Relaxed structures: Fm-3m TaC(100) on P63/mmc La(0001)

6 cells of TaC(100) on 5 of La(0001), with [01-1] along [1-100]; the film is strained by +3.1% and −0.8% in the plane and −0.1% along its normal. The learned potential PET-MAD placed the film on the substrate, for up to three pairs of terminations. DFT then relaxed up to 6 Å on each side of the interface, with the rest of the substrate held and the rest of the film rigid, and the same atoms of each slab alone.

The strained slab of Fm-3m TaC(100) alone (36 C and 36 Ta atoms), relaxed in r2SCAN+rVV10:
72
Lattice="0 6.4957 0 -9.3757 -3.2478 0 0 0 25.6" pbc="T T F"
C -6.356 0.566 7.2
C -3.23 0.566 7.2
C -0.105 0.566 7.2
C -6.356 3.813 7.2
C -3.23 3.813 7.2
C -0.105 3.813 7.2
Ta -7.918 -1.058 7.393
Ta -4.793 -1.058 7.393
Ta -7.918 2.19 7.393
Ta -4.793 2.19 7.393
Ta -1.668 2.189 7.393
Ta -1.668 5.437 7.393
C -7.918 -1.059 9.455
C -4.793 -1.059 9.455
Ta -6.356 0.566 9.512
Ta -3.23 0.565 9.512
Ta -0.105 0.566 9.512
C -7.918 2.189 9.455
C -4.793 2.189 9.455
C -1.668 2.189 9.455
Ta -6.356 3.813 9.512
Ta -3.23 3.813 9.512
Ta -0.105 3.813 9.512
C -1.668 5.437 9.455
Ta -7.918 -1.058 11.664
Ta -4.793 -1.058 11.664
C -6.356 0.566 11.709
C -3.23 0.566 11.709
C -0.105 0.566 11.709
Ta -7.918 2.19 11.664
Ta -4.793 2.19 11.664
Ta -1.668 2.19 11.664
C -6.356 3.814 11.709
C -3.23 3.814 11.709
C -0.105 3.814 11.709
Ta -1.668 5.438 11.664
C -7.918 -1.058 13.906
C -4.793 -1.058 13.906
Ta -6.356 0.566 13.906
Ta -3.23 0.566 13.906
Ta -0.105 0.566 13.906
C -7.918 2.19 13.906
C -4.793 2.19 13.906
C -1.668 2.19 13.906
Ta -6.356 3.814 13.906
Ta -3.23 3.814 13.906
Ta -0.105 3.814 13.906
C -1.668 5.438 13.906
Ta -7.917 -1.06 16.072
Ta -4.792 -1.06 16.072
C -6.354 0.565 16.147
C -3.229 0.565 16.147
C -0.103 0.565 16.147
Ta -7.917 2.188 16.072
Ta -4.792 2.188 16.072
Ta -1.667 2.188 16.072
C -6.354 3.813 16.147
C -3.229 3.813 16.147
C -0.103 3.813 16.147
Ta -1.667 5.436 16.072
Ta -6.351 0.568 18.199
Ta -3.226 0.568 18.199
Ta -0.101 0.568 18.199
Ta -6.351 3.816 18.199
Ta -3.226 3.816 18.199
Ta -0.101 3.816 18.199
C -7.914 -1.058 18.412
C -4.788 -1.058 18.412
C -7.914 2.19 18.412
C -4.788 2.19 18.412
C -1.663 2.19 18.412
C -1.663 5.438 18.412
